Relaxed point defects in Bi2Mg4O9 (P-3c1)

Each is one defect in a periodic cell, named by the atoms that it adds and removes. Nearby atoms may have rearranged, and its site needn't be the most stable one. Unless it was free, the lattice is the bulk crystal's, which may come from another functional.

One interstitial Li atom (Bi16LiMg32O72, charge -1), loosely relaxed in r2SCAN:
121
Lattice="10.5745 0 0 5.2872 9.1578 0 0 0 14.2295" pbc="T T T"
Mg 5.288 3.07 0.248
Mg 10.582 3.059 0.222
Mg 7.924 7.631 0.244
Mg 13.235 7.637 0.248
O 6.368 1.562 1.038
O 3.411 0.148 1.064
O 8.769 0.16 1.072
O 3.431 2.935 1.082
O 8.986 6.128 1.131
O 11.393 7.459 1.06
O 1.071 1.588 1.161
O 8.776 2.888 1.153
O 6.043 4.728 1.176
O 11.314 4.717 1.169
O 3.72 6.159 1.174
O 6.121 7.446 1.173
Bi 5.303 0.01 1.946
Bi 0.022 0.009 1.986
Bi 7.941 4.584 1.989
Bi 13.211 4.592 1.981
Mg 2.684 1.542 2.604
Mg 7.949 1.527 2.581
Mg 10.564 6.168 2.638
Mg 5.294 6.112 2.665
O 6.977 0.008 3.314
O 4.511 1.475 3.319
O 1.58 0.01 3.524
O 9.792 1.365 3.534
O 1.863 3.215 3.537
O 7.165 3.232 3.522
O 4.233 4.569 3.535
O 9.519 4.604 3.549
O 12.432 5.937 3.524
O 7.173 5.989 3.541
O 9.844 7.838 3.451
O 15.049 7.793 3.529
Li 5.473 0.269 4.258
Mg 5.289 2.948 4.392
Mg 10.575 3.047 4.43
Mg 8.093 7.729 4.384
Mg 13.088 7.711 4.382
Bi 2.679 4.578 5.081
Bi 7.916 4.622 5.083
Bi 5.269 9.11 5.076
O 6.161 1.723 5.832
O 11.32 1.682 5.921
O 3.699 2.986 5.942
O 8.999 3.064 5.916
O 11.367 4.366 5.918
O 6.041 4.455 5.913
O 14.093 6.251 5.922
O 11.695 7.411 5.878
O 6.288 7.542 5.922
O 8.485 9.048 5.886
O 13.948 9.015 5.935
O 8.781 6.301 5.954
Bi 10.51 9.058 6.547
Mg 2.534 1.544 6.831
Mg 7.958 1.576 6.802
Mg 10.614 5.978 6.83
Mg 5.28 6.076 6.866
Mg 10.556 3.032 7.336
Mg 5.308 3.072 7.295
Mg 7.826 7.624 7.307
Mg 13.246 7.556 7.299
O 1.871 0.134 8.317
O 9.477 1.566 8.291
O 1.796 2.843 8.305
O 7.098 2.857 8.296
O 4.544 4.696 8.3
O 9.832 4.705 8.3
O 6.845 6.141 8.297
O 12.144 6.127 8.312
O 4.446 7.422 8.306
O 7.128 0.092 8.359
O 4.256 1.543 8.368
O 9.717 7.49 8.386
Bi 2.646 4.553 9.109
Bi 7.926 4.577 9.1
Bi 15.831 9.146 9.107
Bi 5.284 0.001 9.396
Mg 2.607 1.52 9.778
Mg 7.939 1.537 9.765
Mg 5.28 6.097 9.774
Mg 10.578 6.075 9.779
O 8.72 3.222 10.648
O 11.335 1.358 10.655
O 3.436 3.197 10.662
O 6.357 4.576 10.652
O 11.646 4.562 10.659
O 3.427 5.928 10.657
O 8.712 5.953 10.653
O 6.061 7.792 10.661
O 14.263 9.147 10.658
O 3.687 0.048 10.802
O 6.126 1.358 10.795
O 11.325 7.748 10.799
Mg 10.571 3.051 11.549
Mg 5.295 3.066 11.577
Mg 7.908 7.631 11.577
Mg 13.222 7.608 11.577
Bi 10.555 0.002 12.221
Bi 2.65 4.565 12.222
Bi 7.937 4.594 12.212
Bi 5.288 0 12.421
O 9.743 1.733 12.996
O 4.437 1.76 13.038
O 6.873 3.029 13.022
O 12.137 2.994 13
O 9.838 4.445 13.005
O 4.558 4.454 13.011
O 7.091 6.297 13.021
O 12.402 6.27 13.033
O 9.475 7.541 13.04
O 14.794 7.564 13.011
O 7.159 9.02 13.029
O 12.527 9.014 13.034
Mg 2.618 1.533 13.982
Mg 7.953 1.554 13.969
Mg 5.29 6.108 13.998
Mg 10.585 6.084 13.993

One interstitial Li atom (Bi36LiMg72O162, charge +1), relaxed in r2SCAN:
271
Lattice="-15.8617 0 0 -7.9309 -13.7367 0 -7.9309 4.5789 14.2295" pbc="T T T"
Mg -18.514 -10.683 0.207
Mg -13.212 -10.678 0.207
Mg -7.933 -10.682 0.235
Mg -15.861 -6.105 0.238
Mg -10.571 -6.105 0.235
Mg -5.289 -6.109 0.235
Mg -13.219 -1.527 0.239
Mg -7.928 -1.535 0.207
Mg -2.643 -1.526 0.238
O -17.45 -12.186 1.112
O -15.046 -10.848 1.112
O -7.159 0.139 1.112
O -22.726 -12.164 1.186
O -12.167 -12.156 1.196
O -20.315 -10.872 1.188
O -9.752 -10.868 1.185
O -17.756 -9.038 1.197
O -12.475 -9.023 1.188
O -7.186 -9.022 1.189
O -20.08 -7.591 1.185
O -14.794 -7.587 1.194
O -9.507 -7.582 1.189
O -17.675 -6.297 1.192
O -12.389 -6.289 1.186
O -7.099 -6.292 1.189
O -15.112 -4.441 1.189
O -9.823 -4.437 1.185
O -4.539 -4.443 1.186
O -17.439 -3.008 1.189
O -12.145 -3.001 1.192
O -6.863 -3.001 1.188
O -15.034 -1.709 1.189
O -9.73 -1.702 1.197
O -4.46 -1.711 1.194
O -12.469 0.139 1.194
O -1.903 0.14 1.192
Bi -21.152 -9.16 1.996
Bi -15.858 -9.159 1.993
Bi -10.575 -9.155 1.996
Bi -18.505 -4.582 2
Bi -13.216 -4.578 2
Bi -7.927 -4.581 1.996
Bi -15.864 0.001 2
Bi -10.575 0.003 1.993
Bi -5.29 -0.004 1.993
Mg -15.862 -12.21 2.393
Mg -21.154 -12.211 2.66
Mg -10.57 -12.203 2.657
Mg -18.515 -7.631 2.658
Mg -13.216 -7.627 2.66
Mg -7.931 -7.632 2.665
Mg -15.862 -3.053 2.663
Mg -10.57 -3.061 2.658
Mg -5.284 -3.058 2.66
O -24.581 -12.372 3.556
O -19.281 -12.372 3.558
O -14.099 -12.371 3.564
O -16.605 -10.605 3.564
O -21.932 -10.526 3.557
O -11.368 -10.526 3.551
O -19.568 -9.161 3.551
O -14.292 -9.169 3.558
O -9.007 -9.158 3.556
O -21.933 -7.8 3.556
O -16.655 -7.822 3.559
O -11.368 -7.796 3.557
O -19.293 -5.944 3.556
O -14.006 -5.944 3.556
O -8.715 -5.937 3.556
O -16.931 -4.581 3.556
O -11.642 -4.58 3.556
O -6.355 -4.574 3.557
O -19.292 -3.215 3.556
O -14.003 -3.215 3.556
O -8.718 -3.209 3.552
O -16.651 -1.362 3.556
O -11.336 -1.355 3.559
O -6.082 -1.356 3.558
O -14.287 0 3.556
O -3.733 0.017 3.559
O -8.95 0.079 3.565
Mg -23.794 -10.681 4.448
Mg -18.503 -10.671 4.43
Mg -13.208 -10.693 4.43
Mg -21.15 -6.108 4.448
Mg -15.861 -6.099 4.445
Mg -10.571 -6.106 4.448
Mg -18.499 -1.531 4.445
Mg -13.225 -1.53 4.445
Mg -7.944 -1.532 4.431
Li -7.932 1.525 4.746
Bi -21.141 -9.166 5.109
Bi -10.586 -9.161 5.109
Bi -15.855 -9.144 5.12
Bi -18.506 -4.582 5.114
Bi -13.215 -4.579 5.113
Bi -7.927 -4.569 5.109
Bi -15.863 0.002 5.114
Bi -10.591 -0.002 5.12
Bi -5.278 -0.015 5.12
O -14.866 -10.815 5.895
O -25.375 -10.73 5.923
O -20.056 -10.747 5.915
O -23.036 -9.299 5.923
O -17.75 -9.305 5.917
O -12.497 -9.311 5.915
O -20.319 -7.453 5.924
O -9.753 -7.453 5.923
O -15.024 -7.445 5.922
O -17.434 -6.159 5.919
O -12.149 -6.153 5.924
O -22.726 -6.144 5.924
O -20.402 -4.719 5.924
O -15.112 -4.719 5.924
O -9.822 -4.713 5.923
O -17.679 -2.869 5.925
O -12.386 -2.862 5.918
O -7.102 -2.839 5.915
O -20.084 -1.584 5.922
O -14.793 -1.571 5.925
O -9.503 -1.562 5.917
O -17.765 -0.138 5.918
O -12.478 -0.131 5.921
O -7.22 -0.036 5.895
O -15.034 1.712 5.924
O -9.638 1.691 5.895
O -4.472 1.707 5.917
Mg -23.792 -7.632 6.871
Mg -18.506 -7.629 6.878
Mg -13.214 -7.631 6.88
Mg -21.151 -3.058 6.88
Mg -15.861 -3.053 6.877
Mg -10.576 -3.055 6.878
Mg -18.503 1.525 6.878
Mg -13.221 1.53 6.88
Mg -7.931 1.525 7.112
Mg -23.791 -10.685 7.347
Mg -21.149 -6.103 7.348
Mg -10.576 -6.106 7.347
Mg -18.498 -10.679 7.35
Mg -13.217 -10.694 7.35
Mg -15.863 -6.103 7.352
Mg -18.502 -1.527 7.352
Mg -13.22 -1.528 7.352
Mg -7.94 -1.524 7.351
O -27.265 -10.871 8.291
O -21.968 -10.868 8.292
O -24.539 -9.022 8.293
O -19.25 -9.019 8.292
O -13.988 -9.034 8.281
O -22.215 -7.583 8.293
O -16.926 -7.591 8.296
O -11.646 -7.594 8.292
O -24.623 -6.29 8.293
O -19.332 -6.286 8.296
O -14.047 -6.295 8.3
O -21.902 -4.434 8.293
O -16.612 -4.441 8.297
O -11.326 -4.442 8.296
O -19.576 -3.003 8.3
O -14.285 -3.009 8.296
O -9.001 -3.005 8.291
O -21.979 -1.686 8.282
O -16.688 -1.709 8.297
O -11.399 -1.705 8.296
O -19.26 0.139 8.296
O -13.961 0.14 8.299
O -16.927 1.569 8.295
O -11.619 1.561 8.281
O -16.715 -10.867 8.36
O -8.668 0.115 8.361
O -6.34 1.594 8.36
Bi -26.434 -9.162 9.105
Bi -21.146 -9.154 9.105
Bi -15.865 -9.15 9.139
Bi -23.798 -4.578 9.106
Bi -18.506 -4.576 9.113
Bi -13.221 -4.581 9.113
Bi -21.141 -0.002 9.138
Bi -15.858 -0.002 9.113
Bi -10.58 -0.006 9.139
Mg -23.792 -7.632 9.766
Mg -18.505 -7.627 9.775
Mg -13.215 -7.633 9.774
Mg -21.151 -3.055 9.775
Mg -15.862 -3.053 9.775
Mg -10.579 -3.055 9.774
Mg -18.501 1.524 9.774
Mg -13.219 1.529 9.774
Mg -7.931 1.526 9.878
O -28.015 -9.165 10.662
O -22.721 -9.16 10.659
O -17.435 -9.147 10.686
O -25.651 -7.795 10.659
O -20.357 -7.797 10.661
O -15.067 -7.792 10.678
O -23.005 -5.939 10.66
O -17.716 -5.941 10.669
O -12.432 -5.943 10.666
O -25.368 -4.574 10.661
O -20.079 -4.578 10.666
O -14.795 -4.579 10.669
O -23.009 -3.208 10.662
O -17.717 -3.214 10.669
O -12.433 -3.215 10.669
O -20.362 -1.371 10.678
O -15.074 -1.365 10.669
O -9.798 -1.368 10.686
O -22.718 -0.006 10.696
O -17.436 -0.002 10.669
O -12.156 0.004 10.678
O -20.353 1.357 10.686
O -15.074 1.363 10.666
O -9.796 1.362 10.697
O -17.722 3.213 10.661
O -12.423 3.215 10.662
O -7.141 3.223 10.696
Mg -26.438 -6.102 11.548
Mg -21.145 -6.106 11.548
Mg -15.864 3.049 11.548
Mg -15.862 -6.102 11.567
Mg -23.797 -1.529 11.574
Mg -18.502 -1.528 11.567
Mg -13.222 -1.529 11.567
Mg -21.145 3.05 11.575
Mg -10.575 3.057 11.575
Bi -26.444 -9.158 12.214
Bi -21.145 -9.164 12.214
Bi -15.859 -9.152 12.246
Bi -23.789 -4.572 12.215
Bi -18.503 -4.578 12.225
Bi -13.221 -4.578 12.224
Bi -21.145 -0.006 12.246
Bi -15.862 -0.002 12.225
Bi -10.582 -0.001 12.246
O -24.541 -9.307 13.01
O -19.259 -9.295 13.047
O -27.272 -7.447 13.025
O -21.968 -7.442 13.009
O -16.691 -7.443 13.047
O -19.57 -6.152 13.036
O -24.869 -6.146 13.01
O -14.285 -6.15 13.043
O -27.186 -4.714 13.036
O -21.893 -4.71 13.025
O -16.611 -4.716 13.042
O -24.619 -2.873 13.047
O -19.332 -2.87 13.042
O -14.047 -2.87 13.042
O -16.927 -1.572 13.042
O -11.646 -1.576 13.048
O -24.543 -0.138 13.049
O -19.248 -0.14 13.048
O -13.969 -0.139 13.043
O -21.976 1.708 13.049
O -16.692 1.708 13.036
O -19.569 3.01 13.048
O -14.281 2.999 13.025
O -8.997 3.008 13.049
O -29.823 -9.295 13.051
O -22.217 -1.577 13.051
O -11.406 1.714 13.051
Mg -23.793 -7.631 13.876
Mg -29.08 -7.628 13.991
Mg -18.508 -7.63 13.991
Mg -26.437 -3.056 13.991
Mg -21.146 -3.054 13.991
Mg -15.862 -3.053 13.992
Mg -23.793 1.526 14
Mg -18.502 1.527 13.992
Mg -13.221 1.524 13.991

One interstitial Zn atom (Bi16Mg32O72Zn, charge +2), loosely relaxed in r2SCAN:
121
Lattice="10.5745 0 0 5.2872 9.1578 0 0 0 14.2295" pbc="T T T"
Mg 10.567 3.032 0.218
Mg 7.912 7.632 0.218
Mg 13.225 7.631 0.218
O 3.394 0.147 1.2
O 8.656 0.15 1.194
O 1.086 1.571 1.194
O 6.25 1.636 1.211
O 3.574 2.911 1.208
O 8.738 2.859 1.199
O 6.018 4.59 1.21
O 11.271 4.7 1.206
O 3.715 6.132 1.198
O 9.007 6.192 1.206
O 6.103 7.418 1.195
O 11.43 7.403 1.205
Bi 7.984 4.602 1.98
Bi 13.159 4.606 1.985
Bi 10.571 9.082 1.982
Bi 15.855 9.152 1.993
Zn 5.277 3.045 2.383
Mg 2.609 1.491 2.684
Mg 7.963 1.51 2.685
Mg 5.271 6.134 2.683
Mg 10.568 6.098 2.694
O 6.835 0.004 3.545
O 9.795 1.359 3.549
O 4.528 1.454 3.537
O 1.871 3.218 3.544
O 7.032 3.187 3.536
O 4.28 4.492 3.534
O 7.137 5.909 3.544
O 15.062 7.796 3.549
O 6.853 9.137 3.549
O 9.486 4.552 3.555
O 12.448 5.935 3.555
O 9.772 7.809 3.558
Mg 10.57 3.031 4.455
Mg 7.91 7.629 4.454
Mg 13.227 7.632 4.455
Mg 5.286 3.036 4.823
Bi 7.941 4.593 5.139
Bi 13.189 4.569 5.134
Bi 10.583 9.128 5.14
Bi 15.854 9.151 5.118
O 11.402 1.709 5.909
O 8.97 2.984 5.898
O 11.296 4.431 5.902
O 8.768 6.305 5.901
O 14.064 6.269 5.897
O 6.353 7.571 5.91
O 11.652 7.552 5.903
O 8.672 9.037 5.897
O 13.953 9.011 5.912
O 6.091 1.662 6.021
O 3.683 3.032 6.023
O 6.071 4.434 6.016
Mg 2.624 1.517 6.91
Mg 7.933 1.507 6.91
Mg 5.289 6.11 6.907
Mg 10.571 6.095 6.882
Mg 10.563 3.04 7.354
Mg 7.924 7.632 7.354
Mg 13.221 7.621 7.356
Mg 5.279 3.046 7.513
O 1.882 0.128 8.295
O 7.186 0.116 8.303
O 4.201 1.555 8.33
O 9.507 1.561 8.295
O 1.791 2.861 8.301
O 7.111 2.856 8.328
O 4.531 4.728 8.329
O 9.819 4.713 8.277
O 12.144 6.141 8.278
O 6.867 6.159 8.299
O 4.456 7.448 8.294
O 9.745 7.442 8.276
Bi 7.937 4.587 9.099
Bi 13.194 4.57 9.101
Bi 10.577 9.135 9.103
Bi 15.856 9.152 9.118
Mg 2.633 1.507 9.783
Mg 7.939 1.522 9.783
Mg 5.271 6.108 9.783
Mg 10.567 6.098 9.771
O 6.074 1.342 10.647
O 3.409 3.213 10.648
O 6.364 4.586 10.648
O 0.785 1.357 10.678
O 8.728 3.222 10.66
O 11.627 4.574 10.67
O 8.716 5.945 10.67
O 13.978 5.944 10.66
O 6.064 7.784 10.677
O 11.362 7.776 10.669
O 8.996 9.131 10.66
O 14.281 9.156 10.679
Mg 5.281 3.046 11.414
Mg 10.573 3.045 11.562
Mg 7.92 7.623 11.562
Mg 13.212 7.631 11.562
Bi 7.941 4.569 12.205
Bi 13.205 4.582 12.202
Bi 10.56 9.137 12.197
Bi 15.856 9.151 12.219
O 4.408 1.699 12.963
O 6.883 2.961 12.962
O 4.553 4.477 12.961
O 9.757 1.702 13.051
O 12.172 3.024 13.076
O 9.81 4.43 13.061
O 7.103 6.245 13.075
O 12.393 6.276 13.061
O 9.501 7.591 13.06
O 14.781 7.593 13.051
O 7.167 9 13.051
O 12.429 9.026 13.076
Mg 2.635 1.502 13.964
Mg 7.942 1.528 13.964
Mg 5.267 6.11 13.965
Mg 10.568 6.099 13.969
Mg 5.281 3.047 14.127

One interstitial F atom (Bi16FMg32O72, charge -1), loosely relaxed in r2SCAN:
121
Lattice="10.5745 0 0 5.2872 9.1578 0 0 0 14.2295" pbc="T T T"
Mg 10.589 3.058 0.193
O 3.104 3.602 0.21
Mg 7.954 7.654 0.243
Mg 5.225 3.076 0.255
Mg 13.231 7.63 0.252
O 8.718 0.145 1.199
O 3.407 0.178 1.208
O 6.39 1.528 1.189
O 1.141 1.624 1.213
O 8.772 2.864 1.187
O 6.04 4.736 1.175
O 11.275 4.722 1.231
O 3.744 6.219 1.241
O 8.986 6.164 1.199
O 11.409 7.449 1.2
O 6.152 7.474 1.195
Bi 2.655 4.597 1.949
Bi 0.042 0.027 1.998
F 4.135 2.667 1.984
Bi 7.936 4.572 1.988
Bi 10.592 9.15 2.044
Mg 7.947 1.508 2.665
Mg 5.295 6.128 2.66
Mg 10.576 6.082 2.665
Mg 2.697 1.473 2.764
O 1.896 3.206 3.52
O 7.133 3.194 3.547
O 9.815 1.366 3.556
O 4.216 4.642 3.588
O 9.498 4.555 3.563
O 7.148 5.927 3.561
O 12.427 5.938 3.566
O 9.809 7.741 3.584
O 4.522 7.81 3.563
O 6.887 9.135 3.58
O 12.179 9.137 3.585
O 4.509 1.227 3.723
Mg 5.262 3.02 4.414
Mg 10.596 3.047 4.442
Mg 13.243 7.611 4.449
Mg 7.955 7.599 4.476
Bi 7.925 4.548 5.11
Bi 2.655 4.585 5.111
Bi 5.295 9.136 5.119
Bi 10.601 9.1 5.181
O 11.425 1.69 5.918
O 3.706 2.99 5.911
O 9.008 2.98 5.922
O 6.033 4.413 5.924
O 11.331 4.412 5.912
O 8.764 6.245 5.946
O 14.063 6.281 5.938
O 6.356 7.559 5.935
O 13.976 9.002 5.939
O 6.129 1.676 5.963
O 11.669 7.523 5.951
O 8.694 8.97 5.979
Mg 2.657 1.508 6.892
Mg 7.938 1.509 6.888
Mg 5.291 6.072 6.897
Mg 10.585 6.06 6.903
Mg 5.284 3.033 7.35
Mg 10.596 3.025 7.352
Mg 7.935 7.606 7.363
Mg 13.224 7.592 7.369
O 1.894 0.113 8.301
O 7.18 0.108 8.307
O 4.227 1.547 8.311
O 9.513 1.544 8.289
O 1.83 2.861 8.312
O 7.109 2.852 8.295
O 4.528 4.687 8.315
O 9.838 4.684 8.306
O 6.867 6.135 8.301
O 12.157 6.119 8.308
O 4.461 7.416 8.304
O 9.75 7.42 8.318
Bi 7.938 4.562 9.106
Bi 5.284 9.123 9.109
Bi 10.575 9.133 9.135
Bi 2.644 4.567 9.196
Mg 2.636 1.515 9.783
Mg 7.935 1.503 9.774
Mg 5.273 6.075 9.806
Mg 10.59 6.084 9.799
O 11.33 1.334 10.629
O 6.389 4.56 10.637
O 6.082 1.355 10.676
O 3.434 3.168 10.698
O 8.709 3.195 10.663
O 11.65 4.59 10.691
O 3.434 5.913 10.692
O 8.724 5.928 10.675
O 6.076 7.775 10.679
O 11.359 7.784 10.692
O 8.999 9.15 10.687
O 14.274 9.122 10.665
Mg 5.306 3.057 11.537
Mg 10.552 3.065 11.49
Mg 7.935 7.619 11.578
Mg 13.22 7.561 11.588
Bi 5.296 0.008 12.247
Bi 10.561 0.003 12.226
Bi 7.916 4.568 12.243
Bi 2.694 4.467 12.398
O 12.002 2.857 12.822
O 4.738 4.561 12.813
O 9.704 1.682 13.044
O 9.81 4.449 13.041
O 7.134 6.302 13.045
O 7.172 9.018 13.042
O 12.474 8.999 13.05
O 4.454 1.721 13.057
O 6.872 2.98 13.051
O 12.412 6.242 13.077
O 9.519 7.597 13.062
O 14.799 7.597 13.057
Mg 2.594 1.561 13.927
Mg 7.927 1.511 14.005
Mg 5.309 6.126 13.978
Mg 10.582 6.098 14.01

One interstitial F atom (Bi16FMg32O72, charge +1), loosely relaxed in r2SCAN:
121
Lattice="10.5745 0 0 5.2872 9.1578 0 0 0 14.2295" pbc="T T T"
O 6.41 0.68 0.132
Mg 5.274 3.118 0.24
Mg 7.917 7.634 0.245
Mg 10.605 3.079 0.273
Mg 13.242 7.59 0.324
O 3.428 0.153 1.185
O 8.678 0.189 1.212
O 1.08 1.578 1.207
O 3.468 2.882 1.181
O 11.342 4.709 1.208
O 6.059 4.77 1.195
O 3.728 6.141 1.215
O 8.999 6.167 1.204
O 6.104 7.485 1.182
O 8.765 2.89 1.253
O 11.432 7.35 1.271
F 6.137 2.08 1.75
Bi 10.575 0.02 2.032
Bi 2.655 4.573 2.036
Bi 10.592 9.087 2.014
Bi 7.93 4.619 2.052
Mg 2.654 1.526 2.68
Mg 5.294 6.121 2.683
Mg 10.593 6.074 2.704
Mg 7.977 1.587 2.778
O 6.875 0.026 3.522
O 1.583 0.002 3.572
O 4.484 1.318 3.584
O 9.811 1.382 3.597
O 1.871 3.211 3.582
O 4.24 4.573 3.571
O 9.519 4.595 3.593
O 12.451 5.935 3.587
O 7.143 5.966 3.591
O 9.8 7.77 3.584
O 15.076 7.808 3.571
O 7.191 3.26 3.651
Mg 5.306 3.044 4.451
Mg 10.589 3.068 4.49
Mg 7.936 7.637 4.475
Mg 13.228 7.631 4.463
Bi 0.011 0.003 5.137
Bi 2.665 4.577 5.134
Bi 10.56 9.151 5.129
Bi 7.946 4.598 5.164
O 6.125 1.695 5.936
O 3.724 2.994 5.936
O 14.056 6.293 5.945
O 6.357 7.584 5.947
O 11.652 7.595 5.934
O 13.968 9.027 5.933
O 11.404 1.71 5.953
O 9.009 3.021 5.972
O 6.046 4.444 5.963
O 11.348 4.443 5.96
O 8.775 6.306 5.962
O 8.678 9.017 5.959
Mg 2.64 1.528 6.885
Mg 7.94 1.533 6.893
Mg 5.292 6.105 6.89
Mg 10.592 6.105 6.896
Mg 5.292 3.06 7.352
Mg 10.575 3.054 7.372
Mg 7.926 7.633 7.373
Mg 13.228 7.63 7.352
O 1.878 0.14 8.312
O 7.198 0.135 8.322
O 4.221 1.58 8.31
O 9.499 1.577 8.332
O 1.811 2.866 8.315
O 7.094 2.862 8.332
O 4.533 4.716 8.307
O 9.831 4.721 8.329
O 6.868 6.15 8.325
O 12.156 6.168 8.335
O 9.755 7.446 8.319
O 4.451 7.451 8.322
Bi 5.294 0.007 9.085
Bi 10.56 0.003 9.125
Bi 7.934 4.574 9.132
Bi 13.214 4.576 9.12
Mg 2.617 1.536 9.766
Mg 7.927 1.534 9.797
Mg 5.291 6.092 9.769
Mg 10.571 6.111 9.797
O 8.925 9.125 10.614
O 8.959 0.008 10.723
O 6.046 1.36 10.696
O 11.341 1.363 10.682
O 3.419 3.214 10.674
O 8.709 3.218 10.703
O 6.357 4.583 10.688
O 11.642 4.593 10.69
O 3.453 5.917 10.668
O 8.715 5.95 10.687
O 6.034 7.791 10.684
O 11.357 7.827 10.717
Mg 13.251 7.549 11.479
Mg 5.281 3.081 11.563
Mg 10.571 3.069 11.58
Mg 7.867 7.601 11.555
Bi 5.099 0.026 12.158
Bi 10.569 0.007 12.236
Bi 2.641 4.576 12.235
Bi 7.926 4.601 12.246
O 4.377 1.769 12.981
O 4.543 4.468 13.047
O 7.076 6.311 13.038
O 12.402 6.315 13.032
O 7.184 9.033 13.039
O 9.783 1.735 13.053
O 6.88 3.02 13.089
O 12.139 3.025 13.054
O 9.811 4.451 13.074
O 9.479 7.58 13.054
O 14.732 7.634 13.057
O 12.23 8.988 13.295
Mg 2.62 1.552 14.012
Mg 8.09 1.678 14.033
Mg 5.278 6.136 14.008
Mg 10.587 6.109 14.021

One interstitial F atom (Bi16FMg32O72, charge +3), loosely relaxed in r2SCAN:
121
Lattice="10.5745 0 0 5.2872 9.1578 0 0 0 14.2295" pbc="T T T"
Mg 7.948 7.611 0.303
Mg 13.244 7.665 0.299
Mg 10.464 3.019 0.373
Mg 5.349 3.09 0.398
O 11.43 4.651 1.057
O 3.405 0.101 1.247
O 8.712 0.159 1.189
O 1.073 1.596 1.196
O 6.37 1.557 1.231
O 3.484 2.862 1.176
O 8.708 2.881 1.229
O 6.048 4.753 1.24
O 3.707 6.122 1.151
O 9.029 6.119 1.208
O 11.418 7.441 1.212
O 6.126 7.466 1.211
Bi 0.012 0.009 2.037
Bi 2.67 4.568 2.032
Bi 10.595 9.146 2.047
Bi 7.931 4.596 2.07
Mg 2.659 1.519 2.744
Mg 7.93 1.528 2.711
Mg 5.293 6.12 2.706
Mg 10.578 6.115 2.714
O 1.575 0.003 3.584
O 4.514 1.365 3.589
O 9.793 1.368 3.575
O 1.856 3.216 3.57
O 7.143 3.222 3.603
O 4.226 4.574 3.577
O 9.517 4.582 3.584
O 7.146 5.95 3.6
O 12.434 5.933 3.559
O 9.794 7.792 3.587
O 15.071 7.797 3.573
O 12.158 9.153 3.59
Mg 5.29 3.047 4.496
Mg 10.568 3.052 4.482
Mg 7.934 7.634 4.478
Mg 13.221 7.627 4.469
Bi 10.57 -0.001 5.139
Bi 13.212 4.573 5.129
Bi 10.578 9.153 5.143
Bi 7.917 4.578 5.162
O 11.397 1.714 5.946
O 6.342 7.582 5.946
O 6.104 1.697 5.978
O 3.698 3.013 5.968
O 8.991 3.015 5.963
O 6.024 4.43 5.978
O 11.337 4.434 5.977
O 8.749 6.281 5.964
O 14.037 6.264 5.971
O 11.639 7.581 5.952
O 8.686 9.01 5.953
O 13.967 9.018 5.952
Mg 2.636 1.51 6.844
Mg 7.929 1.532 6.885
Mg 5.288 6.103 6.879
Mg 10.556 6.104 6.869
Mg 7.91 7.618 7.349
Mg 13.216 7.649 7.331
Mg 5.282 3.031 7.37
Mg 10.557 3.035 7.357
O 1.852 0.115 8.282
O 7.194 0.145 8.336
O 9.488 1.567 8.31
O 6.855 6.135 8.328
O 12.111 6.21 8.315
O 4.426 7.398 8.337
O 9.72 7.435 8.325
O 4.187 1.569 8.351
O 1.809 2.854 8.376
O 7.081 2.859 8.364
O 4.536 4.653 8.418
O 9.856 4.699 8.366
Bi 13.157 4.641 9.019
Bi 7.937 4.573 9.131
Bi 10.575 9.145 9.063
Bi 15.814 9.133 9.096
Mg 2.572 1.39 9.686
Mg 7.93 1.531 9.789
Mg 5.341 6.105 9.791
Mg 10.554 6.111 9.777
O 11.303 1.34 10.62
O 11.433 7.756 10.628
O 8.998 0.026 10.684
O 8.711 3.212 10.704
O 6.397 4.607 10.724
O 11.768 4.57 10.726
O 3.477 5.939 10.656
O 8.754 5.939 10.714
O 6.08 7.8 10.686
O 9.043 9.108 10.694
O 6.052 1.342 10.757
O 3.535 3.095 10.882
Mg 10.557 3.026 11.486
Mg 13.287 7.713 11.521
Mg 5.484 3.085 11.627
Mg 7.916 7.614 11.594
O 2.861 2.128 11.732
Bi 10.663 8.999 12.166
Bi 5.31 9.156 12.237
Bi 8.015 4.59 12.274
Bi 13.308 4.853 12.283
O 1.925 2.803 12.652
O 9.953 4.397 13.039
O 12.332 6.442 13.032
O 14.805 7.555 13.023
O 12.504 9.045 13.046
O 9.821 1.738 13.06
O 6.886 3.045 13.106
O 4.572 4.41 13.069
O 7.157 6.281 13.087
O 9.522 7.576 13.071
O 7.216 9.034 13.055
F 4.624 1.594 13.312
Mg 7.945 1.54 14.04
Mg 5.344 6.13 14.055
Mg 10.577 6.092 14.069
Mg 2.666 1.425 14.172
